Relaxed structures: amorphous SiO2/HfO2 with an oxide layer of 50% Ge and 50% Po

Each slab has the added oxide between SiO2 below and HfO2 above. Learned potentials melted, quenched and relaxed it. DFT then relaxed only its middle, for up to 12 steps.

A slab (Ge4Hf24O112Po4Si24), relaxed in r2SCAN:
168
Lattice="10.5 0 0 0 10.5 0 0 0 30" pbc="T T F"
O 3.78 10.468 5.487
O 1.109 0.936 5.566
O 6.567 9.819 5.746
O 9.047 0.356 5.777
O 8.426 7.992 5.904
Si 2.573 0.771 6.247
Si 8.095 9.594 6.278
Si 10.237 1.318 6.401
O 10.096 2.97 6.411
O 6.473 6.124 6.403
Si 5.128 10.182 6.412
O 3.135 2.263 6.585
O 8.878 5.301 6.65
Si 7.968 6.648 6.76
O 5.051 3.951 6.931
O 5.435 1.147 7.093
O 4.681 8.892 7.297
Si 4.541 2.48 7.382
Si 9.962 4.317 7.374
Si 5.628 5.337 7.554
O 0.673 5.413 7.653
O 2.347 10.496 7.683
O 8.275 9.634 7.891
O 10.433 0.871 7.956
O 2.32 7.533 8.072
O 4.578 6.407 8.162
O 7.896 7.128 8.329
Si 3.906 7.888 8.31
Si 0.96 6.769 8.547
O 10.276 7.886 8.535
Si 1.273 0.52 8.787
O 9.624 3.639 8.82
O 6.603 4.826 8.752
Si 8.754 8.41 8.843
O 4.354 2.448 8.988
O 1.61 1.828 9.717
O 4.325 8.21 9.834
O 1.171 9.786 9.834
O 0.883 6.261 10.103
Si 9.295 3.173 10.32
O 8.703 9.188 10.264
O 8.81 1.583 10.374
Si 6.627 4.731 10.367
Si 4.783 2.227 10.532
O 5.622 0.831 10.79
O 8.079 4.161 10.822
O 5.572 3.61 10.931
O 6.228 6.263 10.866
O 2.629 4.215 10.98
Si 8.865 0.119 11.102
Si 1.739 2.78 11.098
O 0.173 3.431 11.09
Si 5.072 7.427 11.065
O 3.454 2.005 11.431
Si 1.053 9.654 11.447
Si 0.462 6.595 11.62
O 3.889 6.567 11.79
O 5.668 8.736 11.838
O 10.277 0.049 11.888
O 0.718 8.152 11.887
Si 6.072 10.307 11.985
Si 2.996 5.262 12.139
O 2.466 10.057 12.135
O 9.514 6.198 12.225
O 7.665 10.489 12.169
O 1.52 5.828 12.594
O 1.417 2.245 12.681
O 5.479 0.352 13.407
Po 2.802 1.053 13.447
O 3.503 4.645 13.56
Si 8.843 6.324 13.711
O 7.771 7.531 13.709
O 5.403 2.825 14.031
O 8.217 5.04 14.453
Si 5.9 1.418 14.602
O 1.454 10.45 14.559
O 10.014 6.687 14.886
O 7.465 1.369 14.969
Po 4.991 4.634 14.997
Po 1.67 6.257 15.106
O 5.795 8.794 15.41
Po 7.798 8.663 15.471
O 3.828 6.4 15.628
O 5.065 1.01 15.923
O 9.598 0.35 16.003
O 9.546 3.154 15.973
Ge 0.835 0.488 16.089
O 3.81 3.682 16.204
Ge 8.601 1.77 16.253
O 1.026 4.79 16.282
Hf 9.117 5.056 16.325
O 1.573 1.972 16.553
O 7.805 7.048 16.703
O 1.659 7.351 16.817
O 3.627 9.389 16.823
Ge 5.298 9.97 16.774
O 7.07 9.852 17.245
O 7.577 4.371 17.319
O 1.107 9.888 17.429
Hf 3.735 7.225 17.488
Hf 2.307 3.507 17.651
O 8.096 1.754 17.948
O 9.57 6.072 18.304
O 3.449 5.41 18.386
O 5.474 7.45 18.373
Hf 0.541 7.876 18.422
Hf 2.696 10.345 18.578
O 5.035 10.437 18.618
O 3.064 1.866 18.734
O 9.118 8.739 18.654
Hf 7.565 7.167 18.832
O 5.364 3.471 19.012
O 0.949 3.946 19.029
O 3.016 8.415 19.01
Hf 7.469 0.063 19.131
Hf 7.36 3.476 19.075
O 6.726 5.527 19.704
O 1.045 6.735 19.891
O 6.77 8.807 19.94
O 0.825 9.39 19.852
O 6.63 1.598 20.049
Hf 4.687 5.214 20.039
Hf 4.605 1.912 20.146
Hf 10.361 5.17 20.073
Hf 4.765 8.74 20.199
O 8.771 3.848 20.46
Ge 9.765 8.949 20.527
O 3.657 0.016 20.64
O 8.927 7.278 20.668
O 8.819 10.434 20.669
O 3.672 3.614 20.771
O 4.045 6.993 20.767
O 4.871 1.831 22.348
O 10.118 1.83 22.342
O 4.87 5.332 22.348
O 10.121 5.326 22.34
O 4.874 8.827 22.346
O 10.12 8.828 22.342
O 2.346 1.833 22.544
O 7.591 1.831 22.535
O 2.344 5.334 22.542
O 7.594 5.334 22.535
O 2.343 8.835 22.544
O 7.595 8.831 22.536
Hf 3.459 0.083 22.835
Hf 8.709 0.083 22.824
Hf 3.46 3.585 22.832
Hf 8.708 3.582 22.822
Hf 3.458 7.085 22.834
Hf 8.71 7.082 22.823
Hf 0.872 1.832 23.928
Hf 6.125 1.83 23.93
Hf 0.872 5.33 23.928
Hf 6.127 5.332 23.929
Hf 0.87 8.831 23.929
Hf 6.128 8.829 23.93
O 4.833 0.081 24.304
O 10.079 0.082 24.297
O 4.832 3.585 24.305
O 7.273 3.582 24.348
O 10.079 3.583 24.296
O 4.832 7.087 24.304
O 10.078 7.082 24.297
O 2.019 0.083 24.359
O 7.275 0.081 24.351
O 2.02 3.582 24.356
O 2.018 7.082 24.357
O 7.275 7.08 24.353

A slab (Ge4Hf24O112Po4Si24), relaxed in r2SCAN:
168
Lattice="10.5 0 0 0 10.5 0 0 0 29" pbc="T T F"
O 0.8 4.905 5.017
O 2.121 7.28 5.001
O 3.674 9.359 5.306
O 4.831 1.484 5.411
O 0.813 2.128 5.362
O 10.127 7.461 5.372
O 3.021 3.514 5.478
Si 0.868 6.426 5.585
O 6.137 9.443 5.641
Si 1.425 3.586 5.766
O 0.05 10.174 5.775
Si 4.831 10.38 5.885
Si 3.241 7.932 5.973
Si 4.372 2.923 6.166
O 5.405 4.219 6.151
O 4.287 6.705 6.157
Si 9.913 8.779 6.326
O 6.742 6.724 6.394
Si 0.687 0.964 6.512
Si 6.857 8.357 6.638
O 8.355 8.876 6.556
Si 5.452 5.758 6.764
O 1.055 6.288 7.203
O 2.126 0.716 7.255
O 1.073 3.748 7.341
O 2.691 8.242 7.49
O 4.603 10.493 7.477
O 10.264 1.556 7.736
O 4.023 2.496 7.709
O 0.096 8.623 7.788
Si 3.498 0.993 8.107
Si 1.317 7.613 8.093
O 6.269 8.581 8.123
O 5.309 5.519 8.371
Si 0.381 2.865 8.495
O 9.637 3.728 9.07
O 7.761 5.631 9.313
O 1.425 2.482 9.632
O 1.437 7.219 9.629
O 3.331 0.523 9.696
Si 6.191 5.937 9.66
Si 6.692 8.782 9.67
O 8.281 8.857 10.025
Si 8.903 4.742 10.063
O 6.031 10.143 10.203
O 6.05 7.422 10.304
O 5.999 2.338 10.495
O 9.977 5.745 10.719
O 5.671 4.953 10.816
Si 0.6 6.867 10.959
Si 6.007 0.88 11.237
Si 1.474 2.688 11.239
O 8.058 3.861 11.158
Si 3.194 0.305 11.34
Si 6.442 3.656 11.329
O 9.654 0.292 11.374
Si 9.123 9.242 11.374
O 2.413 3.968 11.478
O 10.438 8.256 11.482
O 2.091 1.345 11.891
O 0.036 2.935 11.872
O 4.597 0.772 12.027
O 1.687 6.383 12.057
O 2.847 9.365 12.063
O 7.207 0.889 12.272
Si 2.462 5.061 12.685
O 8.199 8.885 12.653
Po 9.061 1.735 12.759
O 6.268 3.523 12.92
O 4.033 5.034 13.088
Po 1.835 8.653 13.817
O 1.664 4.456 13.947
O 7.277 6.564 13.947
O 9.588 0.292 14.137
Po 5.234 6.713 14.106
O 10.013 5.887 14.181
O 2.92 7.09 14.15
Ge 8.331 9.553 14.288
Po 4.989 3.274 14.431
O 6.744 10.12 14.735
Si 0.491 4.854 14.999
Ge 8.643 6.617 15.022
O 6.626 2.297 15.119
O 10.241 3.428 15.332
O 9.084 8.316 15.259
O 5.364 5.025 15.357
O 2.529 9.23 15.646
O 5.12 7.888 15.785
Si 6.632 0.818 15.888
O 1.068 5.561 16.304
O 8.419 5.813 16.49
O 8.028 0.691 16.661
O 5.25 0.774 16.698
Ge 3.63 8.205 16.657
O 0.259 1.107 17.025
Ge 10.203 2.742 16.961
O 3.312 6.675 17.496
O 8.946 3.454 17.984
O 0.903 3.457 18.104
O 3.647 9.203 18.105
O 6.372 4.22 18.322
Hf 1.548 5.487 18.25
O 6.493 6.735 18.319
O 3.274 4.304 18.388
Hf 8.143 5.474 18.407
O 6.564 9.435 18.382
Hf 8.355 0.015 18.543
O 10.105 9.272 18.469
O 2.942 1.185 18.577
Hf 4.961 0.415 18.697
Hf 4.868 5.564 18.679
O 10.118 5.995 18.759
Hf 1.019 0.508 18.87
O 6.885 1.339 19.089
O 9.637 1.334 19.424
O 1.616 7.121 19.591
Hf 2.974 2.895 19.861
Hf 6.481 3.059 19.947
Hf 10.178 3.246 19.882
Hf 10.119 7.878 19.893
Hf 6.591 8.136 19.885
O 8.288 6.976 19.982
O 4.691 7.067 20.047
Hf 3.145 8.347 19.971
O 4.756 1.949 20.063
O 1.278 1.897 20.324
O 8.312 4.173 20.332
O 1.374 4.445 20.341
O 1.449 9.58 20.339
O 4.89 4.436 20.402
O 8.284 9.479 20.383
O 4.828 9.65 20.382
O 3.098 3.181 22.017
O 6.595 3.183 22.019
O 10.097 3.177 22.021
O 3.097 8.429 22.033
O 6.595 8.43 22.033
O 10.096 8.426 22.031
O 10.098 0.45 22.225
O 3.097 0.455 22.22
O 6.6 0.455 22.222
O 3.096 5.707 22.218
O 6.602 5.707 22.222
O 10.099 5.705 22.218
Hf 1.347 4.592 22.503
Hf 4.848 4.595 22.503
Hf 8.35 4.593 22.506
Hf 1.349 9.841 22.516
Hf 4.848 9.842 22.516
Hf 8.346 9.84 22.518
Hf 3.099 1.931 23.602
Hf 6.598 1.931 23.603
Hf 10.098 1.926 23.605
Hf 3.098 7.174 23.612
Hf 6.6 7.176 23.614
Hf 10.099 7.173 23.612
O 1.348 0.783 24.035
O 4.848 0.784 24.033
O 8.348 0.781 24.038
O 1.35 3.221 23.973
O 4.844 3.223 23.974
O 8.344 3.22 23.975
O 1.347 6.027 24.034
O 4.848 6.028 24.032
O 8.353 6.027 24.036
O 1.348 8.468 23.988
O 4.846 8.468 23.988
O 8.343 8.467 23.989

A slab (Ge4Hf24O112Po4Si24), relaxed in r2SCAN:
168
Lattice="10.5 0 0 0 10.5 0 0 0 29" pbc="T T F"
O 8.537 1.519 5.009
O 7.627 9.33 5.045
O 7.318 6.586 5.111
O 9.685 7.836 5.241
O 8.149 4.062 5.284
O 0.241 3.421 5.352
O 1.026 5.926 5.515
Si 7.677 0.293 5.74
Si 9.214 2.897 5.668
O 5.529 4.662 5.656
Si 8.112 7.9 5.675
Si 7.079 5.138 5.845
O 2.837 4.144 5.903
Si 0.442 7.311 6.094
O 6.146 0.677 6.173
Si 1.261 4.443 6.153
O 1.574 8.473 6.36
Si 4.309 4.074 6.582
O 4.557 2.524 6.894
O 8.451 0.153 7.157
O 9.367 2.627 7.266
O 7.882 7.853 7.296
O 7.405 5.312 7.437
Si 5.653 1.527 7.492
O 10.353 6.924 7.545
O 3.285 7.091 7.657
Si 2.449 8.462 7.743
O 0.984 4.418 7.772
Si 8.473 1.536 8.026
O 4.376 4.827 8.016
O 7.002 2.208 8.096
O 3.362 9.729 8.091
Si 7.291 6.694 8.285
O 5.745 7.101 8.434
Si 0.185 5.615 8.54
Si 4.351 6.326 8.592
O 4.874 1.078 8.826
O 1.555 8.551 9.176
Si 3.798 0.045 9.392
O 9.554 4.756 9.367
O 9.121 1.37 9.458
O 7.794 6.576 9.808
O 2.29 0.502 9.871
O 0.99 5.929 9.974
O 3.947 6.146 10.145
Si 1.347 9.707 10.34
O 4.699 9.704 10.462
O 10.259 9.871 10.521
Si 8.979 0.359 10.706
O 7.549 10.1 10.68
Si 10.356 4.956 10.82
Po 2.957 4.493 10.926
O 6.223 2.147 11.165
Si 7.755 5.987 11.325
O 0.726 3.831 11.527
O 6.946 4.611 11.594
Po 5.86 0.244 11.808
O 9.3 5.712 11.779
O 1.929 9.578 11.881
O 9.082 1.259 12.039
O 3.837 1.068 12.135
O 4.472 3.913 12.142
Si 6.019 3.399 12.2
O 7.152 7.158 12.26
O 2.558 5.721 12.426
Si 2.581 0.301 12.774
O 1.45 1.386 13.263
O 5.219 8.684 13.271
Si 6.199 7.36 13.528
O 5.107 6.149 13.618
Po 10.08 1.993 13.677
O 6.358 2.893 13.713
Si 3.469 6.088 13.709
O 2.964 7.571 14.086
O 3.162 10.147 14.166
O 9.513 0.142 14.398
Si 3.974 8.788 14.37
O 3.136 5.046 14.904
O 7.017 7.651 14.88
O 6.41 0.372 15.439
O 10.012 8.207 15.646
Hf 6.322 2.316 15.687
O 0.266 2.648 15.726
Si 9.954 9.865 15.741
O 4.666 8.648 15.812
O 4.188 2.728 15.935
O 1.05 10.248 15.93
O 8.188 2.712 16.091
Ge 4.236 4.468 16.116
O 5.995 4.608 16.066
Hf 6.537 9.121 16.254
O 9.04 5.449 16.452
Po 2.047 1.884 16.737
O 2.165 7.529 16.783
Ge 9.507 7.09 16.881
Ge 2.034 9.214 17.029
O 9.029 10.226 16.998
O 3.252 10.481 17.144
Hf 9.521 3.205 17.437
Hf 7.161 5.54 17.386
O 7.866 7.659 17.384
O 3.738 5.201 17.59
O 1.081 4.128 17.947
O 5.962 2.112 17.965
O 0.481 1.775 18.146
Hf 2.014 6.035 18.176
O 5.977 9.499 18.172
O 0.005 6.652 18.279
O 0.928 9.408 18.406
O 7.867 4.125 18.484
O 5.833 6.496 18.47
Hf 4.69 0.583 18.718
O 3.057 2.137 18.694
Hf 9.701 0.187 18.994
O 8.672 1.922 19.072
O 2.837 7.277 19.517
Hf 7.019 8.151 19.458
Hf 6.827 2.673 19.748
Hf 1.676 3.159 19.749
O 8.234 6.511 19.738
O 8.44 9.438 19.723
O 3.467 10.061 19.84
O 2.781 4.721 19.907
Hf 4.538 5.954 19.953
Ge 9.864 6.203 20.169
Hf 1.873 9.123 20.197
O 5.711 1.079 20.36
O 5.613 4.262 20.382
O 0.009 4.541 20.384
O 0.549 0.445 20.485
O 0.279 7.648 20.583
O 5.422 7.687 20.578
O 1.687 2.507 22.173
O 6.934 2.512 22.152
O 1.685 6.012 22.175
O 6.932 6.016 22.154
O 1.687 9.514 22.174
O 6.932 9.523 22.15
O 4.405 2.514 22.356
O 9.659 2.509 22.36
O 4.403 6.016 22.352
O 9.66 6.013 22.363
O 4.403 9.515 22.354
O 9.659 9.512 22.358
Hf 5.522 0.765 22.635
Hf 5.521 4.266 22.636
Hf 5.52 7.767 22.633
Hf 0.277 0.761 22.655
Hf 0.274 4.261 22.657
Hf 0.275 7.763 22.657
Hf 8.182 2.51 23.741
Hf 8.183 6.014 23.742
Hf 8.183 9.514 23.739
Hf 2.942 2.511 23.755
Hf 2.942 6.013 23.755
Hf 2.942 9.513 23.755
O 1.646 0.765 24.132
O 6.89 0.77 24.111
O 1.645 4.263 24.131
O 6.889 4.267 24.109
O 1.646 7.764 24.132
O 6.89 7.772 24.104
O 4.091 0.762 24.172
O 9.332 0.76 24.174
O 4.089 4.265 24.17
O 9.329 4.26 24.173
O 4.09 7.763 24.171
O 9.33 7.764 24.175

A slab (Ge4Hf24O112Po4Si24), relaxed in r2SCAN:
168
Lattice="10.5 0 0 0 10.5 0 0 0 29" pbc="T T F"
O 0.289 7.352 5.157
O 8.168 8.371 5.156
O 7.539 0.433 5.316
O 5.524 9.154 5.287
O 8.546 5.795 5.365
O 2.95 8.216 5.362
O 7.878 3.098 5.691
Si 9.219 7.242 5.69
Si 7.068 9.426 5.758
O 3.415 0.221 6.018
Si 4.06 9.236 6.017
O 9.895 1.526 6.085
O 10.325 4.081 6.062
Si 1.636 7.568 6.084
Si 8.265 1.59 6.193
O 1.94 2.366 6.211
Si 8.732 4.411 6.184
Si 0.412 2.685 6.627
O 2.099 6.208 6.857
Si 2.875 1.327 7.062
O 9.375 7.399 7.308
O 1.203 8.597 7.274
O 7.112 9.356 7.39
O 4.313 8.902 7.568
O 4.19 2.051 7.708
O 8.316 4.594 7.728
O 7.849 1.303 7.772
O 9.588 9.929 8.021
Si 10.303 8.498 8.071
O 1.874 0.763 8.252
O 0.317 2.795 8.256
O 5.764 4.244 8.257
O 3.12 4.274 8.282
Si 2.657 5.803 8.331
Si 8.041 10.284 8.357
Si 4.426 3.384 8.61
O 3.954 6.67 8.787
Si 7.22 4.565 8.889
Si 4.134 8.266 9.043
Si 0.989 1.715 9.269
O 1.402 5.831 9.368
O 7.283 6.048 9.559
O 0.177 8.362 9.627
O 2.831 8.835 9.835
O 5.443 8.539 9.949
O 7.629 10.046 9.87
O 7.618 3.533 10.09
O 10.342 1.064 10.221
O 4.567 2.922 10.152
O 2.074 2.321 10.309
Si 1.435 8.65 10.638
O 9.659 6.069 10.822
Si 6.717 9.076 10.78
Si 0.781 5.973 10.861
Si 8.065 6.356 10.943
Si 3.462 2.222 11.107
O 7.637 7.86 11.36
O 3.882 0.717 11.522
O 1.417 7.303 11.509
O 1.116 9.873 11.631
Si 7.681 3.677 11.707
Si 10.494 0.539 11.781
O 1.236 4.757 11.848
O 6.227 9.996 12.016
O 7.544 5.279 12.061
O 9.092 3.155 12.274
O 6.576 2.77 12.443
O 9.116 0.092 12.512
O 3.409 3.118 12.476
O 3.844 5.913 12.494
Si 4.745 10.387 12.633
O 0.651 1.734 12.708
Ge 2.653 4.74 12.882
O 4.147 8.978 13.1
Si 10.116 2.742 13.448
O 5.112 0.908 13.847
O 2.099 7.032 14.025
Po 5.313 3.059 14.097
Hf 4.106 7.235 14.075
Po 7.753 0.528 14.211
O 0.132 4.014 14.252
O 9.372 1.808 14.634
O 2.64 4.377 14.621
O 5.176 5.427 14.657
O 0.553 9.267 15.074
O 7.857 4.638 15.205
Po 9.678 5.708 15.155
O 6.878 2.215 15.265
Ge 1.609 7.933 15.435
O 1.465 1.699 15.462
O 5.673 7.848 15.475
Ge 2.355 3.135 15.822
O 4.074 2.618 15.949
O 3.263 8.21 15.943
Hf 6.454 6.025 16.024
O 8.509 10.338 16.041
Hf 0.113 0.429 16.092
O 0.79 6.595 16.273
O 8.291 6.911 16.471
O 9.851 4.553 16.822
Hf 8.068 3.299 16.88
O 4.976 0.034 16.957
O 6.339 4.332 17.253
Hf 4.893 8.633 17.27
O 2.015 3.566 17.468
O 9.505 1.691 17.593
Hf 4.824 1.855 17.632
O 1.056 9.998 17.574
O 6.794 1.85 17.85
O 2.814 6.013 17.913
O 5.936 6.697 17.901
Hf 7.887 0.243 18.181
Hf 0.89 5.506 18.173
O 6.817 9.073 18.206
Hf 8.247 7.506 18.434
O 10.148 7.055 18.524
O 3.519 8.543 18.821
O 3.389 1.298 18.888
O 8.274 3.781 18.885
O 9.238 9.363 18.91
O 4.564 3.577 19.137
Hf 6.126 5.074 19.193
Ge 3.124 6.944 19.42
Po 0.71 9.44 19.419
Hf 2.703 2.98 19.528
Hf 9.681 2.559 19.569
O 0.784 3.857 19.562
O 7.71 6.217 19.845
O 0.814 1.014 19.925
O 8.274 1.1 19.968
O 4.574 6.134 20.041
O 1.504 6.458 20.005
O 2.829 2.43 21.635
O 6.325 2.427 21.634
O 9.829 2.425 21.634
O 2.821 7.678 21.629
O 6.328 7.675 21.631
O 9.831 7.675 21.631
O 9.828 5.147 21.821
O 2.827 5.152 21.825
O 6.329 5.15 21.825
O 2.829 10.404 21.826
O 6.328 10.4 21.823
O 9.828 10.399 21.822
Hf 1.079 1.02 22.116
Hf 4.579 1.02 22.117
Hf 8.079 1.017 22.116
Hf 1.077 6.269 22.113
Hf 4.578 6.267 22.113
Hf 8.08 6.267 22.114
Hf 2.827 3.684 23.218
Hf 6.328 3.682 23.216
Hf 9.828 3.683 23.216
Hf 2.826 8.932 23.214
Hf 6.327 8.932 23.213
Hf 9.828 8.932 23.214
O 1.078 2.392 23.589
O 4.579 2.393 23.59
O 8.077 2.391 23.585
O 1.076 4.834 23.643
O 4.577 4.834 23.643
O 8.079 4.833 23.644
O 1.077 7.641 23.587
O 4.574 7.642 23.581
O 8.08 7.641 23.584
O 1.077 10.083 23.643
O 4.578 10.082 23.643
O 8.077 10.082 23.642

A slab (Ge4Hf24O112Po4Si24), relaxed in r2SCAN:
168
Lattice="10.5 0 0 0 10.5 0 0 0 29" pbc="T T F"
O 8.62 4.161 5.005
O 5.714 4.137 5.197
O 0.747 5.16 5.163
O 2.702 7.331 5.29
O 5.277 7.773 5.477
O 3.892 2.138 5.625
O 7.341 6.293 5.614
Si 7.195 4.681 5.675
Si 10.064 4.243 5.824
O 3.81 9.864 5.802
O 3.202 4.806 5.913
Si 2.022 5.938 5.88
Si 4.367 3.67 6.048
Si 3.845 8.242 6.044
O 0.061 2.708 6.174
Si 6.628 7.547 6.33
O 7.486 8.92 6.263
O 9.301 0.423 6.443
Si 3.911 0.792 6.583
Si 8.727 9.537 7.094
O 7.202 4.192 7.213
O 9.757 8.275 7.176
Si 9.943 1.676 7.298
O 9.688 4.899 7.276
O 1.394 6.51 7.262
O 2.667 0.768 7.593
O 5.21 1.019 7.579
O 4.679 3.568 7.637
O 3.847 7.892 7.648
O 6.277 7.185 7.897
Si 0.535 7.675 7.983
Si 8.517 4.153 8.133
O 8.979 2.593 8.249
O 1.433 8.998 8.226
O 0.371 0.977 8.429
O 8.257 10.079 8.544
Si 1.675 0.043 8.63
Si 5.148 2.332 8.565
Si 4.896 7.31 8.755
O 6.659 2.073 9.198
O 4.165 6.001 9.411
O 0.205 7.053 9.411
O 8.576 4.657 9.642
Si 7.513 0.702 9.653
O 4.04 2.249 9.741
O 5.39 8.168 10.018
O 2.201 0.205 10.131
O 6.361 0.003 10.629
O 6.94 6.19 10.658
O 8.643 1.154 10.751
Si 3.608 5.684 10.928
Si 8.358 5.487 10.991
O 2.019 5.935 11.025
Si 0.754 6.984 10.967
O 1.556 8.424 10.995
Si 3.672 2.623 11.28
Si 5.921 7.278 11.268
O 4.001 4.197 11.402
O 9.673 6.441 11.403
Si 2.414 9.722 11.385
O 4.021 9.616 11.587
Si 5.269 0.109 11.819
O 2.155 2.395 11.769
O 4.568 6.613 11.909
O 4.691 1.616 12.13
O 6.84 8.023 12.338
Si 8.688 1.181 12.389
O 8.219 4.71 12.415
O 0.499 4.393 12.614
O 1.847 10.237 12.801
O 10.139 1.675 12.947
O 8.551 10.08 12.857
O 0.842 7.175 13.01
O 7.425 1.944 13.058
Ge 1.041 2.78 13.092
O 5.965 10.144 13.267
Si 7.301 9.162 13.386
Po 9.698 5.516 13.671
Po 0.542 8.994 13.837
O 5.273 3.701 14.094
O 2.003 2.797 14.531
Po 5.989 1.896 14.585
O 7.798 8.3 14.646
Po 5.331 5.637 14.818
O 9.966 4.104 15.04
O 2.048 8.608 15.124
O 7.372 2.631 15.739
O 10.115 8.229 15.861
O 3.774 5.472 15.975
O 6.895 5.486 15.984
O 3.341 1.291 16.35
Ge 2.006 2.405 16.301
O 7.402 10.276 16.257
Ge 8.333 8.767 16.401
O 0.316 1.795 16.469
Hf 9.105 3.031 16.458
Ge 1.264 8.112 16.634
O 2.157 3.737 17.52
O 1.87 6.801 17.543
O 8.048 7.41 17.478
O 8.654 4.344 17.845
O 1.467 9.376 17.828
O 5.497 1.668 17.928
O 5.207 6.88 17.924
O 8.799 1.675 17.988
O 9.038 9.583 17.983
O 5.315 4.401 18.06
Hf 3.581 5.598 18.098
Hf 6.928 5.726 18.145
O 5.311 9.659 18.095
Hf 7.048 0.426 18.314
Hf 3.776 0.589 18.311
Hf 0.039 0.524 18.447
O 1.86 1.314 18.454
Hf 5.455 3.044 19.535
O 10.454 7.213 19.541
Hf 5.197 8.234 19.501
Hf 1.784 3.066 19.579
Hf 8.866 3.208 19.611
O 3.417 7.118 19.607
Hf 1.676 8.176 19.614
Hf 8.761 8.206 19.555
O 7.024 7.109 19.738
O 7.142 1.926 19.806
O 3.745 1.978 19.777
O 10.461 1.912 19.86
O 3.363 4.503 19.871
O 7.109 4.495 19.948
O 3.462 9.67 19.909
O 7.139 9.696 19.939
O 0.114 4.348 19.986
O 0.092 9.729 20.032
O 1.796 3.318 21.64
O 5.295 3.323 21.638
O 8.803 3.318 21.64
O 1.799 8.567 21.648
O 5.298 8.572 21.646
O 8.807 8.566 21.649
O 1.795 0.595 21.843
O 5.297 0.597 21.837
O 8.799 0.593 21.842
O 1.798 5.846 21.841
O 5.299 5.85 21.833
O 8.8 5.846 21.838
Hf 0.049 4.733 22.126
Hf 3.548 4.735 22.122
Hf 7.048 4.736 22.121
Hf 0.049 9.981 22.134
Hf 3.545 9.983 22.13
Hf 7.047 9.984 22.13
Hf 1.796 2.072 23.228
Hf 5.296 2.073 23.222
Hf 8.797 2.07 23.226
Hf 1.799 7.318 23.232
Hf 5.3 7.319 23.228
Hf 8.802 7.317 23.231
O 0.046 3.366 23.602
O 3.546 3.368 23.596
O 7.045 3.367 23.592
O 3.552 6.173 23.65
O 7.049 6.173 23.649
O 0.052 8.613 23.611
O 3.547 8.615 23.604
O 7.05 8.615 23.602
O 0.045 0.925 23.656
O 3.547 0.927 23.652
O 7.045 0.926 23.65
O 0.048 6.171 23.654
